Relaxed surfaces of InS (Fm-3m)

Miller indices refer to the conventional cell with roughly a = 5.6 Å. A slab's termination, or an adsorbate's site, needn't be the most stable one. Unless it was free, the lattice is the bulk crystal's, which may come from another functional.

A (211) slab (28 In and 28 S atoms), relaxed in r2SCAN+rVV10 with the first 28 atoms held:
56
Lattice="7.9302 0 0 0 9.7125 0 0 0 30.3648" pbc="T T F"
S 0 1.619 11.749
S 3.965 1.619 11.749
In 0 6.475 11.749
In 3.965 6.475 11.749
In 1.983 3.237 12.893
In 5.948 3.237 12.893
S 1.983 8.094 12.893
S 5.948 8.094 12.893
In 0 0 14.038
In 3.965 0 14.038
S 0 4.856 14.038
S 3.965 4.856 14.038
S 1.983 1.619 15.182
S 5.948 1.619 15.182
In 1.983 6.475 15.182
In 5.948 6.475 15.182
In 0 3.237 16.327
In 3.965 3.237 16.327
S 0 8.094 16.327
S 3.965 8.094 16.327
In 1.983 0 17.472
In 5.948 0 17.472
S 1.983 4.856 17.472
S 5.948 4.856 17.472
S 0 1.619 18.616
S 3.965 1.619 18.616
In 0 6.475 18.616
In 3.965 6.475 18.616
In 0 8.107 7.077
S 3.965 4.503 7.617
In 1.861 5.9 8.222
In 6.069 5.9 8.222
S 1.94 1.299 8.519
S 5.99 1.299 8.519
In 0 3.091 8.927
In 3.965 2.585 9.15
S 3.965 8.078 9.772
S 0 8.186 9.86
In 2.003 9.621 10.607
In 5.928 9.621 10.607
S 1.997 5.019 10.844
S 5.933 5.019 10.844
S 1.997 7.931 19.52
S 5.933 7.931 19.52
In 2.003 3.329 19.758
In 5.928 3.329 19.758
S 0 4.763 20.505
S 3.965 4.872 20.593
In 3.965 0.652 21.215
In 0 0.146 21.438
S 1.94 1.939 21.845
S 5.99 1.939 21.845
In 1.861 7.05 22.143
In 6.069 7.05 22.143
S 3.965 8.447 22.747
In 0 4.843 23.288

A (211) slab (14 In and 14 S atoms), relaxed in r2SCAN+rVV10 with the first 12 atoms held:
28
Lattice="3.9651 0 0 0 9.7125 0 0 0 29.2201" pbc="T T F"
S 0 1.619 11.749
In 0 6.475 11.749
In 1.983 3.237 12.893
S 1.983 8.094 12.893
In 0 0 14.038
S 0 4.856 14.038
S 1.983 1.619 15.182
In 1.983 6.475 15.182
In 0 3.237 16.327
S 0 8.094 16.327
In 1.983 0 17.472
S 1.983 4.856 17.472
In 0 8.478 7.099
S 0 4.499 7.479
In 1.983 6.087 8.027
S 1.983 1.414 8.574
In 0 2.859 9.303
S 0 8.234 9.851
S 1.983 5.004 10.699
In 1.983 9.683 10.662
S 0 1.471 18.521
In 0 6.505 18.559
S 1.983 7.954 19.369
In 1.983 3.616 19.917
S 0 5.061 20.647
In 0 0.388 21.193
S 1.983 1.976 21.741
In 1.983 7.71 22.121

A (331) slab (24 In and 24 S atoms), relaxed in r2SCAN+rVV10 with the first 22 atoms held:
48
Lattice="7.9302 0 0 1.9825 8.6417 0 0 0 29.7774" pbc="T T F"
S 1.983 6.822 11.673
S 5.948 6.822 11.673
In 1.983 4.093 12.316
In 5.948 4.093 12.316
S 1.983 1.364 12.959
S 5.948 1.364 12.959
In 3.965 7.277 13.602
In 7.93 7.277 13.602
S 3.965 4.548 14.245
S 7.93 4.548 14.245
In 3.965 1.819 14.889
In 7.93 1.819 14.889
S 1.983 7.732 15.532
S 5.948 7.732 15.532
In 1.983 5.003 16.175
In 5.948 5.003 16.175
S 1.983 2.274 16.818
S 5.948 2.274 16.818
In 3.965 8.187 17.462
In 7.93 8.187 17.462
S 3.965 5.458 18.105
S 7.93 5.458 18.105
In 7.888 0.15 7.208
In 6.036 3.4 8.105
S 1.967 6.109 8.141
S 5.947 6.078 8.149
In 1.966 3.297 8.164
S 1.916 0.414 9.407
S 5.998 0.413 9.415
In 3.983 6.45 9.699
In 7.898 6.472 9.714
S 3.938 3.642 10.464
S 7.947 3.634 10.498
In 3.957 0.971 10.981
In 7.925 0.959 11.051
In 3.97 2.679 18.726
In 7.938 2.667 18.796
S 3.948 0.005 19.279
S 2.01 8.638 19.313
In 1.965 5.831 20.078
In 5.979 5.808 20.063
S 2.05 3.225 20.37
S 5.897 3.226 20.362
In 1.999 0.342 21.613
S 3.98 6.171 21.637
S 7.931 6.202 21.629
In 5.859 0.238 21.673
In 4.008 3.489 22.569

A (111) slab (5 In and 5 S atoms), relaxed in r2SCAN+rVV10 with the first 4 atoms held:
10
Lattice="3.9651 0 0 -1.9825 3.4339 0 0 0 28.9087" pbc="T T F"
In 0 2.289 12.026
S 0 0 13.645
In 1.983 1.145 15.264
S 0 2.289 16.882
S 0 2.289 7.586
In 0 0 8.71
S 1.983 1.145 10.545
In 0 0 18.501
S 1.983 1.145 20.131
In 0 2.289 21.873

A (311) slab (9 In and 9 S atoms), relaxed in r2SCAN+rVV10 with the first 8 atoms held:
18
Lattice="3.9651 0 0 -1.9825 6.5754 0 0 0 28.7112" pbc="T T F"
In 0 3.587 11.397
S 1.983 5.38 12.242
In 1.983 0.598 13.088
S 0 2.391 13.933
In 1.983 4.184 14.778
S 0 5.978 15.624
In 0 1.196 16.469
S 1.983 2.989 17.314
S 0 1.476 7.357
In 1.983 2.902 8.159
S 0 4.823 8.951
In 1.983 6.564 9.501
S 1.983 1.827 10.604
In 0 4.791 18.15
S 1.983 6.419 18.706
In 1.983 1.935 20.354
S 0 3.898 20.536
In 1.983 5.834 21.482
